Relaxed structures: Fd-3m LaRu2(100) on I41/a BaMoO4(001)

1 cell of LaRu2(100) on 1 of BaMoO4(001), with [01-1] along [100]; the film is strained by +3.2% and +3.2% in the plane and −6.3% along its normal. The learned potential PET-MAD placed the film on the substrate, for up to three pairs of terminations. DFT then relaxed up to 6 Å on each side of the interface, with the rest of the substrate held and the rest of the film rigid, and the same atoms of each slab alone.

The interface (6 Ba, 7 La, 6 Mo, 24 O and 14 Ru atoms), relaxed in r2SCAN+rVV10:
57
Lattice="5.5882 0 0 0 5.5882 0 0 0 44.8" pbc="T T F"
O 4.354 2.029 6.947
O 1.219 3.564 6.946
Mo 5.584 2.792 7.938
Ba 2.793 5.587 7.883
O 0.779 1.482 8.876
O 4.805 4.098 8.885
O 3.495 1.492 10.048
O 2.093 4.094 10.048
Ba 5.588 0.001 11.027
Mo 2.795 2.794 11.03
O 1.496 2.102 12.021
O 4.093 3.486 12.021
O 4.093 0.692 13.192
O 1.496 4.896 13.192
Mo 2.794 0 14.185
Ba 0 2.794 14.185
O 2.102 1.299 15.177
O 3.486 4.29 15.177
O 4.896 1.299 16.349
O 0.692 4.29 16.349
Mo 0 0 17.341
Ba 2.794 2.794 17.341
O 1.299 0.692 18.334
O 4.29 4.896 18.334
O 4.29 2.102 19.505
O 1.299 3.486 19.505
Ba 2.802 0.025 20.543
Mo 0.002 2.792 20.483
O 0.671 1.473 21.453
O 4.931 4.092 21.489
O 3.436 1.571 22.899
O 2.255 4.38 22.858
Ba 5.529 5.586 23.632
Mo 2.672 2.896 23.799
O 0.927 2.43 24.193
O 3.895 3.906 24.869
Ru 1.186 2.548 26.157
Ru 4.059 2.39 26.299
La 2.856 5.266 26.574
Ru 0.002 0.996 27.636
Ru 0.183 4.122 27.762
La 2.863 2.397 28.766
Ru 4.175 5.141 29.547
Ru 1.536 5.119 29.601
La 0.034 2.345 30.501
Ru 2.821 3.819 31.44
Ru 2.804 1.019 31.453
La 0.015 5.214 32.349
Ru 1.432 2.412 33.213
Ru 4.207 2.423 33.23
La 2.812 5.209 34.086
Ru 0.024 0.974 35.043
Ru 0.016 3.596 35.195
La 2.815 2.373 35.991
Ru 1.522 5.04 36.701
Ru 4.123 5.029 36.699
La 0.029 1.318 37.849

The strained slab of Fd-3m LaRu2(100) alone (7 La and 14 Ru atoms), relaxed in r2SCAN+rVV10:
21
Lattice="5.5882 0 0 0 5.5882 0 0 0 25.6" pbc="T T F"
Ru 1.633 2.532 7.08
Ru 4.346 2.536 7.09
La 2.941 5.326 7.051
Ru 0.163 0.944 8.362
Ru 0.164 4.134 8.358
La 2.95 2.525 9.455
Ru 1.668 5.318 10.241
Ru 4.245 5.322 10.221
La 0.136 2.537 11.204
Ru 2.913 1.151 12.143
Ru 2.93 3.951 12.13
La 0.124 5.346 13.04
Ru 1.542 2.544 13.903
Ru 4.316 2.555 13.92
La 2.921 5.341 14.777
Ru 0.133 1.106 15.733
Ru 0.125 3.727 15.885
La 2.925 2.505 16.681
Ru 1.631 5.172 17.392
Ru 4.232 5.16 17.389
La 0.138 1.45 18.539

The interface (6 Ba, 7 La, 6 Mo, 24 O and 14 Ru atoms), relaxed in r2SCAN+rVV10:
57
Lattice="5.5882 0 0 0 5.5882 0 0 0 44.8" pbc="T T F"
O 4.354 2.029 6.736
O 1.219 3.564 6.735
Mo 5.584 2.792 7.727
Ba 2.793 5.587 7.672
O 0.779 1.482 8.665
O 4.805 4.098 8.674
O 3.495 1.492 9.836
O 2.093 4.094 9.837
Ba 5.588 0.001 10.816
Mo 2.795 2.794 10.819
O 1.496 2.102 11.81
O 4.093 3.486 11.81
O 4.093 0.692 12.981
O 1.496 4.896 12.981
Mo 2.794 0 13.973
Ba 0 2.794 13.973
O 2.102 1.299 14.966
O 3.486 4.29 14.966
O 4.896 1.299 16.137
O 0.692 4.29 16.137
Mo 0 0 17.13
Ba 2.794 2.794 17.13
O 1.299 0.692 18.122
O 4.29 4.896 18.122
O 4.29 2.102 19.294
O 1.299 3.486 19.294
Mo 5.587 2.801 20.278
Ba 2.764 5.554 20.316
O 0.637 1.464 21.253
O 4.901 4.094 21.263
O 2.159 4.228 22.473
Ba 5.556 0.081 23.462
O 3.165 1.424 23.87
Mo 2.485 3.124 23.875
O 0.626 2.715 23.986
O 3.7 4.217 24.744
Ru 0.827 3.028 25.927
La 2.93 0.28 26.173
Ru 0.076 1.445 27.458
Ru 0.324 4.617 27.588
La 3.086 2.88 28.302
Ru 1.705 0.014 29.279
Ru 4.298 5.561 29.312
La 0.249 2.789 30.228
Ru 3.017 1.438 31.141
Ru 3.038 4.239 31.122
La 0.237 0.033 32.027
Ru 1.641 2.823 32.93
Ru 4.429 2.839 32.917
La 3.029 0.027 33.831
Ru 0.234 1.664 34.768
Ru 0.231 4.196 34.819
La 3.029 2.827 35.774
Ru 1.44 0.121 36.565
Ru 4.616 0.126 36.576
La 0.232 3.046 37.747
Ru 3.031 4.731 38

The strained slab of Fd-3m LaRu2(100) alone (7 La and 14 Ru atoms), relaxed in r2SCAN+rVV10:
21
Lattice="5.5882 0 0 0 5.5882 0 0 0 25.6" pbc="T T F"
Ru 1.043 3.085 6.833
La 2.908 0.279 7.21
Ru 0.118 1.556 8.332
Ru 0.135 4.598 8.349
La 2.996 3.062 9.15
Ru 1.676 0.265 9.983
Ru 4.302 0.261 10.122
La 0.278 3.047 11.018
Ru 3.079 1.649 11.918
Ru 3.1 4.45 11.9
La 0.3 0.243 12.804
Ru 1.703 3.033 13.708
Ru 4.491 3.05 13.695
La 3.091 0.238 14.609
Ru 0.297 1.875 15.545
Ru 0.294 4.407 15.597
La 3.092 3.038 16.552
Ru 1.503 0.332 17.343
Ru 4.679 0.337 17.353
La 0.295 3.257 18.524
Ru 3.094 4.942 18.778

The interface (6 Ba, 7 La, 6 Mo, 24 O and 14 Ru atoms), relaxed in r2SCAN+rVV10:
57
Lattice="5.5882 0 0 0 5.5882 0 0 0 44.8" pbc="T T F"
O 4.354 2.029 7.241
O 1.219 3.564 7.24
Mo 5.584 2.792 8.232
Ba 2.793 5.587 8.177
O 0.779 1.482 9.17
O 4.805 4.098 9.179
O 3.495 1.492 10.342
O 2.093 4.094 10.342
Ba 5.588 0.001 11.321
Mo 2.795 2.794 11.324
O 1.496 2.102 12.315
O 4.093 3.486 12.315
O 4.093 0.692 13.486
O 1.496 4.896 13.486
Mo 2.794 0 14.479
Ba 0 2.794 14.479
O 2.102 1.299 15.471
O 3.486 4.29 15.471
O 4.896 1.299 16.642
O 0.692 4.29 16.642
Mo 0 0 17.635
Ba 2.794 2.794 17.635
O 1.299 0.692 18.628
O 4.29 4.896 18.628
O 4.29 2.102 19.799
O 1.299 3.486 19.799
Mo 0.001 2.796 20.768
Ba 2.8 0.025 20.899
O 0.727 1.511 21.737
O 4.931 4.135 21.726
O 3.625 1.669 23.105
O 2.307 4.373 23.746
Ba 5.481 0.014 23.799
Mo 2.969 2.734 24.401
O 1.387 1.849 24.854
O 4.287 3.919 25.354
La 2.488 5.408 26.113
Ru 3.945 2.344 26.709
Ru 1.081 2.357 26.855
La 5.244 5.096 27.872
Ru 2.378 1.147 28.683
Ru 2.401 3.748 28.657
La 5.11 2.4 29.696
Ru 1.101 5.226 30.442
Ru 3.767 5.233 30.515
La 2.31 2.454 31.396
Ru 5.117 1.058 32.287
Ru 5.1 3.858 32.299
La 2.314 5.253 33.26
Ru 3.794 2.466 34.139
Ru 0.859 2.454 34.153
La 5.12 5.253 34.962
Ru 2.325 1.248 36.084
Ru 2.328 3.663 36.081
La 5.117 2.453 37.295
Ru 0.88 5.248 37.366
Ru 3.828 5.254 37.357

The strained slab of Fd-3m LaRu2(100) alone (7 La and 14 Ru atoms), relaxed in r2SCAN+rVV10:
21
Lattice="5.5882 0 0 0 5.5882 0 0 0 25.6" pbc="T T F"
La 2.376 3.695 6.855
Ru 0.918 2.088 8.213
Ru 3.844 2.096 8.205
La 5.167 4.996 8.927
Ru 2.383 0.652 9.743
Ru 2.359 3.656 9.873
La 5.154 2.252 10.831
Ru 0.962 5.062 11.687
Ru 3.761 5.071 11.689
La 2.348 2.257 12.569
Ru 5.154 0.861 13.46
Ru 5.138 3.661 13.472
La 2.352 5.056 14.434
Ru 0.897 2.257 15.326
Ru 3.831 2.269 15.312
La 5.158 5.056 16.135
Ru 2.362 1.052 17.258
Ru 2.366 3.466 17.254
La 5.155 2.256 18.469
Ru 0.917 5.051 18.539
Ru 3.865 5.057 18.53
